Relaxed structures: Pm-3m PrMg(111) on Fm-3m Cu(111)

4 cells of PrMg(111) on 19 of Cu(111), with [1-10] along [2-53]; the film is strained by −0.5% and −0.5% in the plane and +0.3% along its normal. The learned potential PET-MAD placed the film on the substrate, for up to three pairs of terminations. DFT then relaxed up to 6 Å on each side of the interface, with the rest of the substrate held and the rest of the film rigid, and the same atoms of each slab alone.

The interface (114 Cu, 24 Mg and 24 Pr atoms), relaxed in r2SCAN+rVV10:
162
Lattice="-1.262 -10.929 0 8.8338 -6.5574 0 0 0 38.4" pbc="T T F"
Cu 5.048 -14.577 7.044
Cu 7.572 -14.577 7.044
Cu 1.262 -12.391 7.044
Cu 3.787 -12.391 7.044
Cu 6.31 -12.391 7.044
Cu 0.001 -10.205 7.044
Cu 2.525 -10.205 7.044
Cu 5.048 -10.205 7.044
Cu 7.572 -10.205 7.044
Cu 1.263 -8.019 7.044
Cu 3.787 -8.019 7.044
Cu 6.31 -8.019 7.044
Cu 0.001 -5.834 7.044
Cu 2.525 -5.834 7.044
Cu 5.048 -5.834 7.044
Cu 7.572 -5.834 7.044
Cu 1.263 -3.648 7.044
Cu 3.787 -3.648 7.044
Cu 0.001 -1.462 7.044
Cu 7.572 -16.034 9.071
Cu 3.786 -13.849 9.071
Cu 6.31 -13.849 9.071
Cu 0 -11.663 9.071
Cu 2.524 -11.663 9.071
Cu 5.048 -11.663 9.071
Cu 7.572 -11.663 9.071
Cu 1.262 -9.477 9.071
Cu 3.786 -9.477 9.071
Cu 6.31 -9.477 9.071
Cu 0 -7.291 9.071
Cu 2.524 -7.291 9.071
Cu 5.048 -7.291 9.071
Cu 7.572 -7.291 9.071
Cu 1.262 -5.106 9.071
Cu 3.786 -5.106 9.071
Cu 6.31 -5.106 9.071
Cu 0 -2.92 9.071
Cu 2.524 -2.92 9.071
Cu 6.315 -15.298 11.104
Cu 2.529 -13.113 11.104
Cu 5.053 -13.113 11.104
Cu 7.577 -13.113 11.104
Cu -1.257 -10.927 11.104
Cu 1.267 -10.927 11.104
Cu 3.791 -10.927 11.104
Cu 6.315 -10.927 11.104
Cu 0.005 -8.741 11.104
Cu 2.529 -8.741 11.104
Cu 5.053 -8.741 11.104
Cu 7.577 -8.741 11.104
Cu 1.267 -6.555 11.104
Cu 3.791 -6.555 11.104
Cu 6.315 -6.555 11.104
Cu 0.005 -4.369 11.104
Cu 2.529 -4.369 11.104
Cu 5.053 -4.369 11.104
Cu 1.267 -2.184 11.104
Cu 5.033 -10.22 13.14
Cu 7.588 -10.21 13.124
Cu 6.308 -8.023 13.124
Cu 7.579 -5.808 13.139
Cu 1.291 -3.662 13.146
Cu 0.01 -1.455 13.126
Cu 5.049 -14.572 13.171
Cu 7.587 -14.568 13.159
Cu 1.271 -12.395 13.157
Cu 3.796 -12.4 13.171
Cu 6.318 -12.391 13.156
Cu 0.004 -10.205 13.164
Cu 2.521 -10.208 13.16
Cu 1.269 -8.023 13.159
Cu 3.792 -8.026 13.162
Cu 0.013 -5.833 13.166
Cu 2.536 -5.843 13.163
Cu 5.057 -5.833 13.155
Cu 3.802 -3.645 13.174
Cu 6.292 -9.519 15.111
Cu 7.553 -7.249 15.111
Cu 0.052 -2.915 15.125
Cu 7.583 -16.012 15.207
Cu 6.317 -13.849 15.2
Cu -0.009 -11.684 15.19
Cu 2.531 -11.664 15.202
Cu 5.076 -11.671 15.228
Cu 7.568 -11.636 15.184
Cu 1.254 -9.461 15.22
Cu 3.766 -9.483 15.205
Cu 0.026 -7.287 15.22
Cu 2.52 -7.314 15.213
Cu 5.08 -7.292 15.187
Cu 1.282 -5.12 15.219
Cu 3.787 -5.104 15.205
Cu 6.296 -5.117 15.224
Cu 2.529 -2.901 15.231
Cu 3.793 -13.847 15.258
Cu 7.55 -8.735 16.965
Cu 6.255 -15.358 17.241
Cu 7.618 -13.039 17.177
Cu 1.164 -10.921 17.183
Cu 3.853 -10.941 17.235
Cu 5.087 -8.794 17.16
Cu 3.812 -6.647 17.172
Cu 8.758 -6.578 17.172
Cu -0.001 -4.3 17.181
Cu 2.502 -13.072 17.317
Cu 5.088 -13.125 17.309
Cu 5.009 -4.408 17.306
Cu 2.483 -4.306 17.258
Cu 2.501 -8.79 17.371
Cu -0.042 -8.711 17.357
Cu 1.3 -6.551 17.358
Cu 6.351 -10.918 17.514
Cu 6.281 -6.604 17.514
Cu 1.219 -2.148 17.493
Mg 6.952 -14.127 19.319
Mg 2.463 -10.995 19.321
Mg 7.631 -8.788 19.316
Mg 3.283 -5.52 19.321
Pr -0.665 -10.515 19.916
Pr 4.441 -8.463 19.906
Pr 0.119 -5.119 19.917
Pr 3.811 -13.851 19.971
Mg 5.78 -11.331 20.994
Mg 1.313 -8.049 21.011
Mg 6.296 -5.883 21.002
Mg 1.907 -2.509 20.98
Pr 6.976 -14.277 22.476
Pr 2.593 -10.967 22.477
Pr 7.612 -8.776 22.471
Pr 3.165 -5.479 22.478
Mg -0.578 -10.607 23.435
Mg 4.454 -8.39 23.426
Mg 0.014 -5.134 23.436
Mg 3.825 -13.877 23.465
Pr 5.718 -11.334 24.593
Pr 1.301 -8.055 24.593
Pr 6.349 -5.869 24.593
Pr 1.932 -2.591 24.593
Mg 6.98 -14.248 25.726
Mg 2.563 -10.969 25.726
Mg 7.611 -8.784 25.726
Mg 3.194 -5.505 25.726
Pr 3.826 -13.887 26.844
Pr -0.591 -10.608 26.844
Pr 4.457 -8.422 26.844
Pr 0.04 -5.144 26.844
Mg 5.723 -11.338 28.098
Mg 1.306 -8.06 28.098
Mg 6.354 -5.874 28.098
Mg 1.937 -2.595 28.098
Pr 6.986 -14.257 29.227
Pr 2.569 -10.979 29.227
Pr 7.617 -8.793 29.227
Pr 3.2 -5.514 29.227
Mg 3.835 -13.896 30.21
Mg -0.582 -10.617 30.21
Mg 4.466 -8.431 30.21
Mg 0.049 -5.152 30.21
Pr 5.729 -11.351 31.379
Pr 1.312 -8.072 31.379
Pr 6.36 -5.886 31.379
Pr 1.943 -2.608 31.379

The strained slab of Pm-3m PrMg(111) alone (24 Mg and 24 Pr atoms), relaxed in r2SCAN+rVV10:
48
Lattice="-1.262 -10.929 0 8.8338 -6.5574 0 0 0 25.6" pbc="T T F"
Mg 6.979 -14.231 6.725
Mg 2.562 -10.953 6.725
Mg 7.61 -8.767 6.725
Mg 3.193 -5.488 6.725
Pr 3.827 -13.873 7.772
Pr -0.59 -10.595 7.772
Pr 4.458 -8.409 7.772
Pr 0.041 -5.13 7.772
Mg 5.719 -11.321 8.561
Mg 1.303 -8.043 8.561
Mg 6.35 -5.857 8.561
Mg 1.934 -2.578 8.561
Pr 6.982 -14.237 9.911
Pr 2.565 -10.958 9.911
Pr 7.613 -8.772 9.911
Pr 3.196 -5.494 9.911
Mg 3.826 -13.868 11.055
Mg -0.591 -10.59 11.055
Mg 4.457 -8.404 11.055
Mg 0.04 -5.125 11.055
Pr 5.719 -11.317 12.13
Pr 1.302 -8.039 12.13
Pr 6.35 -5.853 12.13
Pr 1.933 -2.574 12.13
Mg 6.981 -14.232 13.262
Mg 2.564 -10.953 13.262
Mg 7.612 -8.767 13.262
Mg 3.195 -5.488 13.262
Pr 3.827 -13.87 14.381
Pr -0.59 -10.592 14.381
Pr 4.457 -8.406 14.381
Pr 0.041 -5.127 14.381
Mg 5.723 -11.322 15.635
Mg 1.306 -8.043 15.635
Mg 6.354 -5.857 15.635
Mg 1.937 -2.579 15.635
Pr 6.986 -14.241 16.763
Pr 2.569 -10.962 16.763
Pr 7.617 -8.776 16.763
Pr 3.2 -5.498 16.763
Mg 3.835 -13.879 17.746
Mg -0.582 -10.6 17.746
Mg 4.466 -8.415 17.746
Mg 0.049 -5.136 17.746
Pr 5.729 -11.335 18.916
Pr 1.312 -8.056 18.916
Pr 6.36 -5.87 18.916
Pr 1.943 -2.591 18.916

The interface (114 Cu, 24 Mg and 24 Pr atoms), relaxed in r2SCAN+rVV10:
162
Lattice="-1.262 -10.929 0 8.8338 -6.5574 0 0 0 38.4" pbc="T T F"
Cu 5.048 -14.577 7.179
Cu 7.572 -14.577 7.179
Cu 1.262 -12.391 7.179
Cu 3.787 -12.391 7.179
Cu 6.31 -12.391 7.179
Cu 0.001 -10.205 7.179
Cu 2.525 -10.205 7.179
Cu 5.048 -10.205 7.179
Cu 7.572 -10.205 7.179
Cu 1.263 -8.019 7.179
Cu 3.787 -8.019 7.179
Cu 6.31 -8.019 7.179
Cu 0.001 -5.834 7.179
Cu 2.525 -5.834 7.179
Cu 5.048 -5.834 7.179
Cu 7.572 -5.834 7.179
Cu 1.263 -3.648 7.179
Cu 3.787 -3.648 7.179
Cu 0.001 -1.462 7.179
Cu 7.572 -16.034 9.206
Cu 3.786 -13.849 9.206
Cu 6.31 -13.849 9.206
Cu 0 -11.663 9.206
Cu 2.524 -11.663 9.206
Cu 5.048 -11.663 9.206
Cu 7.572 -11.663 9.206
Cu 1.262 -9.477 9.206
Cu 3.786 -9.477 9.206
Cu 6.31 -9.477 9.206
Cu 0 -7.291 9.206
Cu 2.524 -7.291 9.206
Cu 5.048 -7.291 9.206
Cu 7.572 -7.291 9.206
Cu 1.262 -5.106 9.206
Cu 3.786 -5.106 9.206
Cu 6.31 -5.106 9.206
Cu 0 -2.92 9.206
Cu 2.524 -2.92 9.206
Cu 6.315 -15.298 11.239
Cu 2.529 -13.113 11.239
Cu 5.053 -13.113 11.239
Cu 7.577 -13.113 11.239
Cu -1.257 -10.927 11.239
Cu 1.267 -10.927 11.239
Cu 3.791 -10.927 11.239
Cu 6.315 -10.927 11.239
Cu 0.005 -8.741 11.239
Cu 2.529 -8.741 11.239
Cu 5.053 -8.741 11.239
Cu 7.577 -8.741 11.239
Cu 1.267 -6.555 11.239
Cu 3.791 -6.555 11.239
Cu 6.315 -6.555 11.239
Cu 0.005 -4.369 11.239
Cu 2.529 -4.369 11.239
Cu 5.053 -4.369 11.239
Cu 1.267 -2.184 11.239
Cu 5.052 -14.564 13.283
Cu 7.579 -14.569 13.289
Cu 1.276 -12.394 13.316
Cu 3.79 -12.393 13.316
Cu 6.322 -12.373 13.295
Cu 0.018 -10.221 13.299
Cu 2.531 -10.215 13.313
Cu 5.038 -10.213 13.301
Cu 7.59 -10.21 13.287
Cu 1.252 -8.027 13.296
Cu 3.781 -8.035 13.289
Cu 6.338 -8.038 13.258
Cu 0.008 -5.837 13.319
Cu 2.526 -5.841 13.291
Cu 5.029 -5.849 13.258
Cu 7.583 -5.808 13.257
Cu 1.288 -3.663 13.298
Cu 3.801 -3.637 13.305
Cu 0.022 -1.471 13.282
Cu 7.586 -7.199 15.248
Cu 6.215 -5.152 15.249
Cu 7.635 -16.043 15.317
Cu 6.305 -13.81 15.313
Cu 6.277 -9.539 15.311
Cu 5.129 -7.363 15.261
Cu 2.487 -7.323 15.322
Cu 3.755 -5.066 15.325
Cu 0.047 -2.95 15.318
Cu 3.824 -13.86 15.397
Cu -0.028 -11.707 15.377
Cu 2.526 -11.673 15.396
Cu 5.055 -11.695 15.375
Cu 7.583 -11.654 15.379
Cu 1.28 -9.468 15.367
Cu 3.767 -9.451 15.39
Cu -0.017 -7.302 15.385
Cu 1.271 -5.128 15.385
Cu 2.512 -2.919 15.38
Cu 6.195 -15.379 17.069
Cu 7.561 -8.635 17.063
Cu 3.89 -6.643 17.09
Cu 1.147 -10.881 17.327
Cu 2.522 -13.232 17.388
Cu 7.532 -13.113 17.428
Cu 3.881 -10.894 17.359
Cu 1.249 -6.603 17.445
Cu 0.023 -4.354 17.445
Cu 6.318 -10.972 17.52
Cu 0.006 -8.734 17.532
Cu 5.103 -8.731 17.495
Cu 8.758 -6.53 17.491
Cu 5.041 -4.466 17.49
Cu 2.484 -4.368 17.506
Cu 5.017 -13.149 17.688
Cu 2.546 -8.769 17.701
Cu 1.245 -2.152 17.708
Cu 6.303 -6.577 18.108
Pr 6.791 -15.008 19.574
Pr 2.467 -11.573 19.585
Pr 7.504 -9.302 19.572
Pr 3.249 -6.194 19.578
Mg -0.049 -5.796 19.74
Mg 3.708 -14.452 19.971
Mg -0.626 -11.267 20.031
Mg 4.352 -9.1 20.037
Pr 1.811 -3.318 21.239
Pr 5.709 -12.027 21.255
Pr 1.181 -8.634 21.261
Pr 6.262 -6.509 21.433
Mg 6.903 -14.915 22.746
Mg 2.482 -11.639 22.691
Mg 7.537 -9.455 22.728
Mg 3.108 -6.189 22.742
Pr -0.046 -5.809 23.447
Pr 3.726 -14.529 23.465
Pr -0.649 -11.287 23.476
Pr 4.365 -9.119 23.483
Mg 5.637 -12.01 24.759
Mg 1.22 -8.732 24.759
Mg 6.268 -6.546 24.759
Mg 1.851 -3.267 24.759
Pr 6.899 -14.925 25.891
Pr 2.482 -11.646 25.891
Pr 7.53 -9.46 25.891
Pr 3.113 -6.181 25.891
Mg 3.744 -14.563 27.031
Mg -0.673 -11.285 27.031
Mg 4.375 -9.099 27.031
Mg -0.042 -5.82 27.031
Pr 5.636 -12.017 28.166
Pr 1.219 -8.739 28.166
Pr 6.267 -6.553 28.166
Pr 1.85 -3.274 28.166
Mg 6.902 -14.939 29.487
Mg 2.486 -11.66 29.487
Mg 7.533 -9.474 29.487
Mg 3.117 -6.196 29.487
Pr 3.749 -14.575 30.412
Pr -0.668 -11.297 30.412
Pr 4.38 -9.111 30.412
Pr -0.037 -5.832 30.412
Mg 5.644 -12.024 31.339
Mg 1.227 -8.746 31.339
Mg 6.275 -6.56 31.339
Mg 1.858 -3.281 31.339

The strained slab of Pm-3m PrMg(111) alone (24 Mg and 24 Pr atoms), relaxed in r2SCAN+rVV10:
48
Lattice="-1.262 -10.929 0 8.8338 -6.5574 0 0 0 25.6" pbc="T T F"
Pr 6.882 -14.886 6.776
Pr 2.465 -11.607 6.776
Pr 7.513 -9.421 6.776
Pr 3.096 -6.143 6.776
Mg 3.731 -14.529 7.877
Mg -0.686 -11.25 7.877
Mg 4.362 -9.065 7.877
Mg -0.055 -5.786 7.877
Pr 5.617 -11.964 8.96
Pr 1.2 -8.685 8.96
Pr 6.248 -6.5 8.96
Pr 1.832 -3.221 8.96
Mg 6.877 -14.872 10.08
Mg 2.46 -11.594 10.08
Mg 7.508 -9.408 10.08
Mg 3.091 -6.129 10.08
Pr 3.728 -14.521 11.237
Pr -0.689 -11.242 11.237
Pr 4.359 -9.056 11.237
Pr -0.058 -5.777 11.237
Mg 5.621 -11.97 12.339
Mg 1.204 -8.691 12.339
Mg 6.252 -6.505 12.339
Mg 1.835 -3.227 12.339
Pr 6.883 -14.884 13.471
Pr 2.466 -11.605 13.471
Pr 7.514 -9.42 13.471
Pr 3.097 -6.141 13.471
Mg 3.728 -14.523 14.611
Mg -0.689 -11.244 14.611
Mg 4.359 -9.058 14.611
Mg -0.058 -5.78 14.611
Pr 5.62 -11.977 15.746
Pr 1.203 -8.698 15.746
Pr 6.251 -6.512 15.746
Pr 1.834 -3.234 15.746
Mg 6.887 -14.898 17.067
Mg 2.47 -11.619 17.067
Mg 7.518 -9.434 17.067
Mg 3.101 -6.155 17.067
Pr 3.733 -14.535 17.993
Pr -0.684 -11.256 17.993
Pr 4.364 -9.07 17.993
Pr -0.053 -5.792 17.993
Mg 5.628 -11.984 18.919
Mg 1.211 -8.705 18.919
Mg 6.259 -6.519 18.919
Mg 1.842 -3.241 18.919
